Relaxed structures from a DFT study of these cases:
- the reaction In* + 3 F* → In vacancy + InF3(g) at a top In atom (originally bonded to 3 O and 3 F) on fluorinated bixbyite In2O3(111), with 3.4 F per nm²
- the reaction In* + 3 F* + 2 PMe3(g) → In vacancy + InF3(PMe3)2(g) at a top In atom (originally bonded to 3 O and 3 F) on fluorinated bixbyite In2O3(111), with 3.4 F per nm²
- a top In atom (originally bonded to 3 O and 3 F) carrying 1 PMe3 on fluorinated bixbyite In2O3(111), with 3.4 F per nm²

They can include metastable forms and reference structures, such as a clean host or a free molecule. Learned potentials proposed many of the starting structures, and made any amorphous part.

A molecule (C6F3H18InP2), relaxed in r2SCAN+rVV10:
30
C6F3H18InP2
In 0.085 -0.131 0.383
F 0.589 1.644 -0.473
F -0.97 -1.451 -0.739
F 0.617 -0.55 2.267
P -2.216 0.952 0.936
C -2.933 1.523 -0.628
C -3.455 -0.167 1.646
C -2.2 2.412 2.013
H -3.031 0.665 -1.293
H -3.908 1.992 -0.479
H -2.242 2.233 -1.083
H -3.121 -0.498 2.629
H -3.537 -1.041 0.999
H -4.429 0.318 1.735
H -3.195 2.85 2.108
H -1.83 2.129 2.998
H -1.515 3.147 1.588
P 2.26 -1.021 -0.736
C 3.758 -0.111 -0.27
C 2.665 -2.776 -0.52
C 2.1 -0.784 -2.526
H 3.953 -0.259 0.792
H 3.579 0.951 -0.442
H 4.624 -0.439 -0.85
H 3.552 -3.055 -1.093
H 1.815 -3.373 -0.849
H 2.837 -2.977 0.537
H 2.998 -1.103 -3.059
H 1.912 0.274 -2.714
H 1.238 -1.352 -2.875
